Relaxed point defects in BiMg2PO6 (Cmcm)

Each is one defect in a periodic cell, named by the atoms that it adds and removes. Nearby atoms may have rearranged, and its site needn't be the most stable one. Unless it was free, the lattice is the bulk crystal's, which may come from another functional.

Mg in place of one O atom (Bi12Mg25O71P12, charge -4), loosely relaxed in r2SCAN:
120
Lattice="0 0 10.5688 0 11.9396 0 -11.7029 5.9698 0" pbc="T T T"
O -7.848 7.451 0.029
O -11.692 13.55 0.013
O -2.533 5.994 0.053
O -1.781 12.282 0.242
Mg -8.959 5.84 1.041
Mg -2.182 10.583 1.192
Bi -8.123 13.447 1.216
Bi -0.262 1.196 1.308
P -3.777 2.43 1.349
O -2.426 3.141 1.336
Mg -6.184 4.823 1.298
P -7.737 8.341 1.318
O -8.837 9.369 1.339
Mg -5.364 10.713 1.312
Mg -10.142 10.865 1.301
Mg -1.467 4.89 1.398
Bi -3.86 7.194 1.354
O -6.357 8.938 1.413
P -0.212 8.137 1.511
O -1.729 8.583 1.511
O -4.873 3.476 1.564
Mg -9.981 15.562 1.977
O -0.201 6.844 2.491
O -7.956 7.304 2.482
O -7.766 4.417 2.574
O -10.241 5.598 2.614
O -11.643 10.204 2.618
O -9.11 11.957 2.642
O -3.854 13.402 2.562
O -2.695 5.865 2.688
O -5.356 6.004 2.675
O -3.789 10.319 2.697
O -6.293 11.699 2.713
O -1.323 11.743 2.699
O -9.27 14.858 3.835
P -11.7 9.41 3.948
Bi -7.747 10.773 3.884
Mg -10.246 12.999 3.898
Mg -5.473 13.023 3.893
O -6.756 14.538 3.949
P -7.879 15.552 3.906
O -1.286 2.632 3.984
Bi -4.068 4.772 3.961
Mg -9.43 6.896 4.003
Mg -1.613 6.994 3.987
Mg -6.323 7.148 3.979
O -10.463 8.533 4.006
O -5.174 8.693 3.992
P -3.902 9.527 4.018
Mg -2.405 12.947 3.964
Bi -0.136 10.632 4.089
O -2.685 8.613 4.17
O -0.004 4.412 5.172
O -7.841 4.516 5.153
O -9.195 11.982 5.243
O -10.487 5.819 5.28
O -2.62 5.876 5.3
O -5.311 6.015 5.306
O -0.055 7.412 5.289
O -7.857 7.458 5.293
O -3.941 10.453 5.267
O -1.447 11.831 5.298
O -6.517 11.974 5.29
O -3.948 13.405 5.291
O -5.211 3.254 6.437
O -6.531 9.217 6.482
O -10.344 14.986 6.548
P -3.97 2.372 6.556
O -2.701 3.21 6.588
Mg -6.318 4.849 6.576
Mg -1.544 4.762 6.569
Bi -3.867 7.109 6.634
P -7.799 8.38 6.555
O -9.047 9.238 6.586
O -1.186 9.215 6.57
Mg -10.174 10.829 6.572
Mg -5.465 10.869 6.599
Bi -7.888 13.16 6.556
P -11.687 14.263 6.59
Bi -0.12 1.157 6.692
Mg -2.357 10.788 6.747
Mg -9.505 16.756 6.748
O -10.243 6.273 7.777
O -7.814 4.438 7.894
O -0.031 4.553 7.9
O -5.244 5.943 7.931
O -2.534 5.918 7.926
O -0.025 7.408 7.858
O -7.739 7.532 7.856
O -9.194 12.017 7.874
O -6.515 12.079 7.877
O -1.525 12.126 7.877
O -4.028 13.499 7.866
O -3.971 10.453 7.994
O -2.947 8.428 9.028
Mg -9.428 7.384 9.08
Mg -2.382 1.245 9.231
O -6.093 3.179 9.224
Mg -6.297 7.1 9.225
O -5.397 8.817 9.207
P -4.029 9.488 9.209
P -11.625 9.734 9.236
Bi -7.736 10.82 9.25
Mg -10.114 13.218 9.223
P -7.537 15.624 9.22
O -1.057 2.755 9.269
Bi -3.898 4.804 9.288
Mg -1.516 7.116 9.259
O -10.236 9.124 9.266
Mg -5.496 13.161 9.292
O -8.434 14.391 9.308
Bi -11.217 16.227 9.973
O -7.664 4.662 10.424
O -6.201 11.666 10.389
O -0.027 4.68 10.488
O -10.421 6.506 10.521
O -9.152 11.984 10.507
O -5.224 6.017 10.556
O -3.81 10.195 10.56
O -4.006 13.692 10.558

Mg in place of one O atom (Bi12Mg25O71P12, charge +3, atomic moments summing to 0.6 μB), loosely relaxed in r2SCAN:
120
Lattice="0 0 10.5688 0 11.9396 0 -11.7029 5.9698 0" pbc="T T T"
O -5.215 5.881 0.007
O -3.884 13.33 0.049
O -11.676 13.428 0.015
O -7.89 7.351 0.244
O -10.194 5.67 0.273
Mg -9.43 15.784 0.707
O -5.41 2.914 1.249
Bi -0.024 1.133 1.297
P -4.012 2.296 1.304
O -2.919 3.361 1.31
Mg -6.181 4.671 1.256
Mg -1.575 4.818 1.333
Bi -3.979 7.108 1.326
P -0.039 8.261 1.317
O -6.262 8.974 1.275
O -1.054 9.37 1.296
O -8.75 9.464 1.319
Mg -5.372 10.734 1.304
Mg -10.176 10.852 1.317
Mg -2.398 10.854 1.298
Bi -7.693 13.024 1.314
P -7.659 8.429 1.372
Mg -8.791 6.126 1.672
O -7.957 4.453 2.391
O -5.318 5.871 2.632
O -0.036 7.426 2.587
O -6.442 11.844 2.614
O -9.153 12.001 2.649
O -1.353 11.98 2.6
O -3.914 13.402 2.607
O -0.017 4.539 2.681
O -2.582 6.007 2.667
O -7.815 7.574 2.702
O -3.87 10.393 2.651
O -10.353 6.251 2.833
O -9.448 14.911 3.619
O -6.954 14.484 3.731
P -8.053 15.536 3.748
O -4.832 8.454 3.933
P -3.759 9.542 3.945
Mg -5.483 13.065 3.949
O -1.096 2.688 3.959
Bi -3.87 4.792 3.978
Mg -6.239 7.082 4.017
Mg -1.576 7.142 4.023
O -2.35 8.943 3.989
O -10.274 9.01 4.042
P -11.656 9.665 3.984
Bi -7.892 10.785 3.974
Bi -0.028 10.844 3.993
Mg -10.203 13.105 3.987
Mg -2.378 13.139 3.953
Mg -9.402 7.306 4.257
O -7.931 4.48 5.005
O -3.928 10.407 5.219
O -0.069 4.572 5.263
O -5.291 5.876 5.285
O -2.615 6.01 5.298
O -0.043 7.525 5.309
O -6.463 11.877 5.264
O -9.174 11.974 5.278
O -1.379 11.977 5.272
O -3.909 13.406 5.292
O -10.408 6.001 5.406
O -7.784 7.407 5.447
O -5.448 2.979 6.479
Mg -6.333 4.714 6.521
Mg -2.401 10.751 6.528
P -4.054 2.35 6.559
O -2.946 3.402 6.564
Mg -1.577 4.831 6.617
Bi -4.032 7.088 6.632
Mg -5.438 10.706 6.583
Mg -10.169 10.788 6.604
Bi -7.731 13.096 6.59
P -11.538 14.308 6.603
O -10.117 14.87 6.598
Mg -9.396 16.697 6.581
Bi -0.076 1.142 6.689
P -7.728 8.285 6.735
O -6.372 8.98 6.748
O -8.899 9.26 6.72
O -0.843 9.494 6.681
O -7.876 4.318 7.834
O -5.291 5.813 7.906
O -2.573 5.993 7.935
O -0.002 7.452 7.87
O -3.906 10.356 7.928
O -6.458 11.833 7.904
O -1.484 11.913 7.909
O -9.14 11.971 7.906
O -3.958 13.456 7.868
O -10.467 5.846 8.004
O -7.831 7.403 8.024
O -11.662 10.361 7.982
Bi -0.252 10.623 9.124
O -6.8 14.402 9.128
O -1.448 2.863 9.249
Bi -3.806 4.76 9.246
Mg -1.544 7.128 9.195
O -2.316 8.944 9.21
P -3.746 9.521 9.22
Bi -7.863 10.768 9.214
Mg -5.433 12.975 9.222
Mg -10.164 13.068 9.185
Mg -2.428 13.113 9.227
P -7.843 15.484 9.16
P -0.079 3.543 9.28
Mg -9.401 6.958 9.286
Mg -6.215 7.016 9.253
O -4.772 8.393 9.26
O -10.657 8.47 9.349
O -9.255 14.864 9.494
O -7.649 4.501 10.366
O -3.872 10.4 10.491
O -1.317 11.94 10.509
O -9.157 11.974 10.537
O 0 4.429 10.555
O -2.524 6.018 10.565
O -6.44 11.829 10.556

Mg in place of one O atom (Bi12Mg25O71P12, charge -1, atomic moments summing to 0.6 μB), loosely relaxed in r2SCAN:
120
Lattice="0 0 10.5688 0 11.9396 0 -11.7029 5.9698 0" pbc="T T T"
O -7.767 4.457 0.026
O -2.532 5.845 0.009
O -11.701 13.342 0.017
O -3.879 13.386 0.081
O -7.779 7.35 0.185
Mg -9.966 15.832 0.201
O -10.091 5.909 0.273
Bi -0.013 1.067 1.234
O -1.554 8.89 1.204
O -8.904 9.323 1.239
Mg -1.49 4.732 1.326
Bi -3.782 7.145 1.31
P -7.712 8.404 1.339
P -0.071 8.371 1.275
Mg -2.356 10.692 1.264
Mg -10.149 10.848 1.305
Mg -5.408 10.82 1.314
Bi -7.906 13.218 1.304
P -3.753 2.309 1.365
O -2.395 2.991 1.382
O -4.88 3.332 1.378
Mg -6.108 4.788 1.354
O -6.391 9.112 1.358
Mg -8.726 5.928 1.652
O -2.526 5.887 2.629
O -7.846 7.51 2.64
O -0.019 7.499 2.603
O -1.279 11.803 2.553
O -9.128 11.969 2.627
O -3.854 13.371 2.64
O -5.217 6.046 2.66
O -3.885 10.408 2.667
O -11.692 10.46 2.689
O -6.416 11.885 2.672
O -7.672 4.657 2.783
O -10.311 6.195 2.815
O -0.939 2.512 3.928
Mg -1.531 7.082 3.941
O -2.95 8.453 3.902
Bi -7.754 10.759 3.911
Mg -2.285 12.984 3.944
Mg -10.152 13.12 3.905
O -6.587 14.664 3.901
O -9.109 14.817 3.853
Bi -3.924 4.831 3.986
Mg -6.255 7.171 3.997
O -5.406 8.925 4.017
O -10.165 8.995 3.955
P -4.012 9.545 3.951
P -11.575 9.57 3.955
Mg -5.417 13.061 3.957
P -7.796 15.585 3.974
Bi -11.524 16.753 3.972
Mg -9.355 7.272 4.2
O -3.852 10.41 5.23
O -1.244 11.817 5.218
O -9.118 11.957 5.244
O -7.806 4.406 5.327
O -0.023 4.438 5.253
O -2.534 5.937 5.292
O -5.236 6.017 5.285
O -6.436 11.925 5.293
O -11.651 13.291 5.303
O -3.883 13.357 5.344
O -10.278 5.97 5.375
O -7.755 7.455 5.407
O -1.481 8.915 6.374
O -2.603 3.177 6.523
O -5.115 3.292 6.461
P -0.112 8.251 6.528
P -3.896 2.375 6.571
Mg -1.505 4.768 6.606
Mg -6.262 4.867 6.596
Bi -3.821 7.142 6.626
Mg -2.339 10.735 6.604
Mg -10.157 10.79 6.564
Mg -5.422 10.768 6.591
Bi -7.781 13.085 6.571
O -10.661 15.219 6.553
Bi -0.074 1.185 6.653
P -7.853 8.328 6.694
O -9.157 9.107 6.657
O -6.644 9.24 6.739
Mg -9.413 16.73 6.703
O -1.636 12.248 7.699
O -2.537 5.894 7.916
O -5.244 6 7.93
O -0.063 7.46 7.87
O -3.928 10.344 7.944
O -9.139 11.959 7.875
O -6.446 11.963 7.906
O -3.998 13.562 7.922
O -7.797 4.505 8.017
O -10.584 5.847 8.011
O -7.882 7.414 7.963
O -11.647 10.437 7.985
Bi -0.377 10.391 9.036
O -1.438 2.927 9.25
Bi -3.916 4.772 9.236
O -3.047 8.356 9.218
P -4.073 9.492 9.233
Bi -7.747 10.765 9.248
Mg -10.189 13.022 9.211
Mg -2.395 13.144 9.224
P -0.063 3.584 9.26
Mg -9.47 6.972 9.251
Mg -1.562 7.044 9.272
Mg -6.289 7.109 9.268
O -10.65 8.516 9.276
O -5.473 8.888 9.264
Mg -5.418 13.059 9.266
O -8.958 14.667 9.332
O -6.409 14.767 9.261
P -7.692 15.557 9.274
O -1.332 11.86 10.445
O -11.647 10.416 10.543
O -3.888 10.364 10.501
O -6.42 11.865 10.512
O -9.124 11.954 10.524
O -5.225 5.968 10.562

Mg in place of one O atom (Bi12Mg25O71P12, charge -3, atomic moments summing to 0.7 μB), loosely relaxed in r2SCAN:
120
Lattice="0 0 10.5688 0 11.9396 0 -11.7029 5.9698 0" pbc="T T T"
O -2.531 5.967 0.038
O -7.831 7.472 0.018
O -3.843 10.256 -0.001
O -3.922 13.535 0.028
O -1.51 12.049 0.167
Mg -8.913 5.873 1.047
Bi -8.145 13.421 1.225
P -3.766 2.38 1.347
O -2.41 3.081 1.329
Mg -6.174 4.8 1.276
Bi -3.853 7.174 1.338
P -7.734 8.353 1.313
O -8.846 9.368 1.344
Mg -2.308 10.611 1.304
Mg -5.409 10.733 1.323
Mg -10.15 10.858 1.313
Bi -0.202 1.186 1.354
Mg -1.484 4.844 1.374
O -1.71 8.667 1.446
O -6.36 8.955 1.424
O -4.872 3.424 1.461
P -0.204 8.189 1.472
Mg -9.969 15.589 1.943
O -0.189 6.958 2.51
O -7.955 7.3 2.467
O -7.79 4.453 2.566
O -10.301 5.66 2.566
O -11.665 10.256 2.633
O -9.131 11.975 2.647
O -3.864 13.408 2.599
O -2.669 5.856 2.673
O -5.337 5.983 2.656
O -3.833 10.33 2.709
O -6.321 11.736 2.721
O -1.369 11.775 2.724
O -9.277 14.883 3.822
Bi -7.754 10.788 3.895
Mg -10.246 13.021 3.914
Mg -5.481 13.04 3.914
O -6.75 14.577 3.935
P -7.885 15.575 3.897
O -1.299 2.668 3.994
P -0.008 3.475 3.955
Bi -4.041 4.767 3.959
Mg -9.427 6.943 3.989
Mg -1.604 6.996 3.984
Mg -6.32 7.133 3.956
O -10.478 8.56 3.98
O -5.228 8.719 4.006
P -3.936 9.519 4.021
Mg -2.41 12.985 4.006
O -2.735 8.579 4.126
Bi -0.147 10.656 4.096
O -7.85 4.532 5.151
O -11.702 10.4 5.187
O -10.471 5.847 5.253
O -2.614 5.873 5.296
O -5.296 6.009 5.288
O -0.049 7.432 5.29
O -7.85 7.462 5.272
O -3.93 10.436 5.276
O -1.433 11.85 5.316
O -9.194 11.992 5.253
O -6.513 11.981 5.3
O -3.949 13.405 5.321
O -5.187 3.26 6.485
P -7.8 8.376 6.541
O -6.541 9.224 6.489
P -3.951 2.367 6.591
O -2.675 3.197 6.614
Mg -6.301 4.85 6.571
Mg -1.542 4.763 6.577
Bi -3.868 7.12 6.617
O -9.06 9.216 6.572
O -1.228 9.193 6.569
Mg -10.176 10.816 6.576
Mg -5.463 10.863 6.603
Bi -7.88 13.149 6.576
P -11.699 14.279 6.592
O -10.378 15.04 6.565
Bi -0.102 1.141 6.722
Mg -9.442 4.831 6.664
Mg -2.371 10.783 6.74
O -10.234 6.191 7.806
O -7.738 7.512 7.833
O -7.791 4.43 7.879
O -0.049 4.532 7.919
O -2.54 5.931 7.921
O -5.24 5.953 7.92
O -0.02 7.422 7.862
O -9.188 11.988 7.88
O -6.509 12.059 7.885
O -1.509 12.088 7.88
O -4.001 13.489 7.898
O -3.97 10.455 8.002
Mg -9.4 7.381 9.056
O -2.944 8.454 9.09
Mg -6.29 7.109 9.215
O -5.401 8.833 9.223
O -10.209 9.12 9.244
P -4.035 9.509 9.23
P -11.611 9.7 9.244
Mg -10.141 13.138 9.224
P -7.584 15.607 9.213
O -1.014 2.686 9.299
Bi -3.898 4.803 9.266
Mg -1.528 7.122 9.253
Bi -7.74 10.805 9.255
Mg -5.46 13.114 9.292
Mg -2.325 13.099 9.281
O -8.602 14.472 9.288
O -6.177 15.012 9.26
Bi -11.175 16.333 9.882
O -7.677 4.668 10.408
O -6.256 11.697 10.417
O -0.019 4.64 10.5
O -5.22 6.011 10.543
O -10.383 6.528 10.52
O -9.164 11.967 10.515
O -11.697 13.56 10.561

Bi in place of one O atom (Bi13Mg24O71P12, charge +1), loosely relaxed in r2SCAN:
120
Lattice="0 0 10.5688 0 11.9396 0 -11.7029 5.9698 0" pbc="T T T"
O -0.116 7.265 0.006
O -1.421 11.916 0.016
O -3.939 13.414 0.024
O -7.9 7.404 0.083
Bi -0.231 1.304 1.314
P -3.85 2.331 1.314
O -2.498 3.049 1.314
O -5.008 3.318 1.321
Mg -6.173 4.838 1.316
Mg -1.523 4.779 1.315
Mg -8.987 5.92 1.312
Bi -3.858 7.155 1.316
P -0.24 8.094 1.314
P -7.682 8.348 1.316
O -6.264 8.856 1.32
O -1.55 8.873 1.316
O -8.719 9.446 1.318
Mg -5.364 10.607 1.314
Mg -2.386 10.689 1.315
Mg -10.124 10.861 1.313
Bi -7.58 12.958 1.311
Bi -9.724 15.226 1.314
O -7.901 7.4 2.547
O -2.569 5.896 2.644
O -5.232 6.021 2.64
O -0.118 7.259 2.618
O -1.418 11.913 2.614
O -3.935 13.409 2.601
O -10.442 6.285 2.675
O -3.85 10.334 2.676
O -11.687 10.421 2.651
O -6.357 11.68 2.685
O -9.089 11.988 2.661
O -7.651 4.644 2.76
O -9.3 14.961 3.744
Bi -3.952 4.801 3.945
O -6.819 14.474 3.856
P -7.866 15.576 3.918
Bi -11.682 16.843 3.918
O -1.026 2.582 3.953
Mg -1.573 7.04 4.029
Mg -6.293 7.11 3.958
O -5.184 8.706 4.021
O -10.231 8.974 4.028
P -3.901 9.524 3.997
P -11.619 9.602 3.964
Bi -7.843 10.733 3.997
Mg -5.459 12.981 3.957
Mg -10.193 13.09 3.969
Mg -2.395 13.078 3.967
Mg -9.375 7.249 4.062
O -2.666 8.639 4.072
O -0.07 4.523 5.227
O -3.892 10.467 5.234
O -7.827 4.362 5.274
O -5.316 5.929 5.278
O -2.637 5.918 5.293
O -10.357 5.99 5.296
O -7.808 7.464 5.319
O -0.02 7.462 5.316
O -6.487 11.903 5.299
O -9.175 11.992 5.281
O -1.35 11.95 5.275
O -3.931 13.397 5.308
Bi -0.056 1.179 6.599
P -3.931 2.324 6.598
O -5.204 3.163 6.601
O -2.659 3.163 6.599
Mg -9.359 4.794 6.601
Mg -6.3 4.77 6.6
Mg -1.585 4.793 6.599
Bi -3.989 7.106 6.6
P -7.745 8.352 6.599
O -6.423 9.092 6.601
O -8.937 9.298 6.599
O -1.092 9.319 6.598
Mg -10.196 10.832 6.598
Mg -5.421 10.771 6.6
Mg -2.368 10.772 6.599
Bi -7.791 13.107 6.597
P -11.642 14.309 6.598
O -10.289 15.017 6.6
O -7.826 4.369 7.929
O -5.315 5.929 7.922
O -2.638 5.916 7.906
O -10.357 5.992 7.902
O -7.809 7.461 7.877
O -0.022 7.458 7.877
O -6.489 11.904 7.898
O -1.35 11.949 7.923
O -9.174 11.993 7.916
O -3.93 13.392 7.884
O -0.069 4.523 7.967
O -3.894 10.47 7.966
Mg -9.374 7.251 9.134
O -2.664 8.641 9.12
O -1.018 2.577 9.237
Mg -1.574 7.04 9.167
Mg -6.293 7.11 9.24
O -5.182 8.705 9.179
O -10.226 8.98 9.166
P -3.9 9.524 9.201
P -11.616 9.602 9.23
Bi -7.843 10.732 9.199
Mg -5.457 12.981 9.237
Mg -10.193 13.093 9.225
Mg -2.396 13.08 9.229
Bi -3.953 4.802 9.256
O -6.813 14.479 9.337
P -7.863 15.578 9.281
Bi -11.682 16.844 9.282
O -9.297 14.961 9.454
O -7.65 4.643 10.444
O -10.443 6.288 10.52
O -3.848 10.331 10.524
O -11.689 10.421 10.544
O -6.356 11.679 10.51
O -9.09 11.989 10.532
O -2.568 5.898 10.555
O -5.233 6.021 10.561

Bi in place of one O atom (Bi13Mg24O71P12, charge +3), loosely relaxed in r2SCAN:
120
Lattice="0 0 10.5688 0 11.9396 0 -11.7029 5.9698 0" pbc="T T T"
O -5.199 5.901 0.002
O -0.046 7.491 0.026
O -3.869 13.351 0.036
O -10.214 5.757 0.057
O -7.871 7.47 0.08
P -3.993 2.272 1.318
O -5.412 2.847 1.329
O -2.951 3.383 1.325
Mg -6.029 4.656 1.315
Mg -1.557 4.814 1.316
Mg -8.483 5.972 1.316
Bi -11.652 6.988 1.314
Bi -3.921 7.149 1.311
P -0.345 8.291 1.312
P -7.694 8.447 1.313
O -1.721 8.906 1.314
O -6.297 8.999 1.314
O -8.783 9.482 1.314
Mg -5.376 10.731 1.313
Mg -2.429 10.78 1.314
Mg -10.17 10.906 1.315
Bi -7.637 13.07 1.312
Bi -9.893 15.7 1.311
O -7.867 7.47 2.546
O -10.211 5.761 2.577
O -5.198 5.902 2.628
O -2.516 6.024 2.649
O -0.042 7.491 2.597
O -6.424 11.847 2.632
O -1.289 11.863 2.638
O -3.861 13.333 2.587
O -7.589 4.626 2.713
O -3.887 10.396 2.698
O -11.682 10.463 2.668
O -9.138 12.049 2.65
O -9.294 14.982 3.644
O -1.35 2.805 3.891
P -0.035 3.58 3.923
O -10.539 8.599 3.878
Mg -2.398 13.103 3.947
O -6.845 14.47 3.906
P -7.866 15.587 3.894
Bi -3.801 4.794 3.958
Mg -6.207 7.037 3.974
Mg -1.561 7.165 4.007
O -4.806 8.439 3.979
P -3.774 9.559 3.997
Bi -7.883 10.817 3.972
Mg -5.447 13.032 3.971
Mg -10.177 13.146 3.974
Mg -9.369 7.068 4.054
O -2.344 8.993 4.101
Bi -0.174 10.667 4.13
O -7.866 4.409 5.23
O -11.692 10.378 5.24
O -10.441 5.917 5.295
O -5.259 5.851 5.287
O -2.552 6.002 5.283
O -7.806 7.407 5.309
O -0.016 7.534 5.312
O -3.969 10.446 5.251
O -6.492 11.897 5.279
O -9.184 12.005 5.281
O -1.434 11.962 5.287
O -3.921 13.426 5.307
Bi -0.042 1.162 6.6
P -4.034 2.346 6.596
O -5.424 2.983 6.598
O -2.915 3.384 6.597
Mg -6.297 4.725 6.598
Mg -9.349 4.775 6.599
Mg -1.551 4.808 6.599
Bi -4 7.08 6.599
P -7.762 8.284 6.603
O -6.44 9.035 6.61
O -8.977 9.208 6.609
O -0.813 9.551 6.602
Mg -5.484 10.743 6.597
Mg -10.166 10.792 6.599
Mg -2.454 10.794 6.599
Bi -7.762 13.145 6.596
P -11.524 14.337 6.598
O -10.102 14.892 6.599
O -10.444 5.909 7.902
O -5.259 5.85 7.909
O -2.552 5.999 7.914
O -7.811 7.392 7.886
O -0.015 7.528 7.881
O -3.97 10.446 7.946
O -6.492 11.899 7.916
O -9.18 12.009 7.914
O -1.437 11.968 7.913
O -3.922 13.423 7.884
O -7.865 4.406 7.969
O -11.685 10.38 7.963
Mg -9.374 7.062 9.143
O -2.343 8.993 9.089
Bi -0.181 10.669 9.069
Bi -3.8 4.789 9.239
Mg -6.207 7.034 9.222
Mg -1.561 7.164 9.187
O -4.804 8.435 9.217
P -3.774 9.558 9.198
Bi -7.882 10.819 9.222
Mg -5.446 13.034 9.221
Mg -10.176 13.148 9.22
Mg -2.402 13.113 9.25
O -1.399 2.848 9.297
P -0.057 3.577 9.275
O -10.597 8.551 9.318
O -6.844 14.471 9.297
P -7.866 15.587 9.306
O -9.294 14.982 9.559
O -7.591 4.627 10.486
O -2.514 6.02 10.547
O -3.886 10.395 10.498
O -11.678 10.45 10.535
O -9.139 12.049 10.545
O -6.423 11.847 10.561
O -1.295 11.875 10.559

Bi in place of one O atom (Bi13Mg24O71P12, charge +5), loosely relaxed in r2SCAN:
120
Lattice="0 0 10.5688 0 11.9396 0 -11.7029 5.9698 0" pbc="T T T"
O -7.901 7.467 0.023
O -6.429 11.842 0.039
O -9.146 12.032 0.023
O -1.291 11.973 0.004
O -10.228 5.763 0.068
O -0.175 7.326 0.057
O -3.85 13.381 0.074
O -7.824 4.382 0.259
Bi -4.109 7.213 1.03
Mg -1.545 4.779 1.109
P -7.684 8.45 1.25
O -6.274 8.99 1.209
O -5.405 2.86 1.339
Mg -8.499 6.001 1.315
Bi -11.614 7.047 1.312
O -0.966 9.332 1.316
O -8.776 9.476 1.262
Mg -5.352 10.744 1.335
Mg -2.348 10.833 1.339
Mg -10.165 10.88 1.344
P -3.986 2.296 1.354
O -2.951 3.427 1.399
Mg -6.02 4.647 1.378
P -0.627 7.826 1.432
Bi -7.664 13.033 1.362
Bi -10.03 15.685 1.404
O -1.725 6.935 2.059
O -7.817 7.491 2.494
O -11.19 13.751 2.469
O -0.112 4.52 2.614
O -10.138 5.714 2.571
O -4.829 5.828 2.574
O -3.859 13.358 2.626
O -3.843 10.344 2.671
O -6.404 11.833 2.681
O -9.108 11.959 2.707
O -1.239 11.953 2.678
O -7.428 4.87 2.909
O -9.049 14.989 3.533
O -10.668 8.565 3.755
P -0.109 3.611 3.888
Mg -6.207 6.929 3.878
O -4.829 8.4 3.947
O -1.467 2.909 3.989
P -3.786 9.519 3.984
Bi -7.843 10.777 4.029
Mg -5.443 13.02 4.002
Mg -2.395 13.126 3.974
Mg -10.033 13.186 4.017
O -6.58 14.682 3.967
P -7.714 15.687 3.961
Bi -3.966 4.504 4.102
Mg -9.388 7.099 4.05
Mg -1.527 7.204 4.083
O -2.352 8.958 4.101
Bi -0.195 10.697 4.165
O -2.597 5.876 5.005
O -7.774 7.397 5.247
O -11.641 10.424 5.181
O -3.989 10.401 5.24
O -5.33 5.707 5.254
O -10.459 5.951 5.302
O -6.476 11.906 5.33
O -9.129 12.019 5.322
O -1.47 11.96 5.316
O -3.956 13.448 5.35
O -11.698 13.484 5.296
O -7.893 4.371 5.359
Mg -1.546 4.77 6.484
Bi -4.054 7.054 6.475
P -7.759 8.259 6.549
O -8.93 9.235 6.503
Bi -0.076 1.158 6.638
P -4.094 2.342 6.648
O -3.03 3.451 6.595
O -0.869 9.495 6.604
Mg -5.488 10.703 6.628
Mg -10.151 10.797 6.587
Mg -2.47 10.775 6.608
P -11.537 14.323 6.599
O -10.129 14.908 6.578
O -5.486 2.974 6.701
Mg -6.396 4.704 6.695
O -6.397 8.947 6.654
Bi -7.752 13.129 6.669
Mg -9.393 16.724 6.652
O -5.308 5.924 7.849
O -2.599 5.967 7.759
O -7.904 7.352 7.815
O -0.015 4.397 7.892
O -10.506 5.877 7.912
O -0.013 7.488 7.869
O -1.48 11.96 7.937
O -3.93 13.434 7.929
O -3.951 10.345 7.954
O -6.473 11.874 7.967
O -9.182 11.971 7.957
O -7.927 4.496 8.223
Bi -3.894 4.751 9.088
Mg -9.431 7.034 9.128
Mg -6.31 7.089 9.122
Mg -1.589 7.083 9.083
Bi -0.223 10.672 9.123
P -0.122 3.582 9.208
O -10.758 8.456 9.235
O -2.35 8.901 9.197
P -3.756 9.521 9.242
O -1.531 2.978 9.282
O -4.806 8.4 9.318
Bi -7.879 10.801 9.268
Mg -5.465 13.043 9.288
Mg -10.232 13.063 9.264
Mg -2.405 13.146 9.276
O -6.915 14.453 9.392
P -7.987 15.515 9.456
O -9.405 14.892 9.614
O -2.684 5.956 10.437
O -5.428 5.899 10.52
O -3.838 10.388 10.524
O -11.645 10.455 10.461
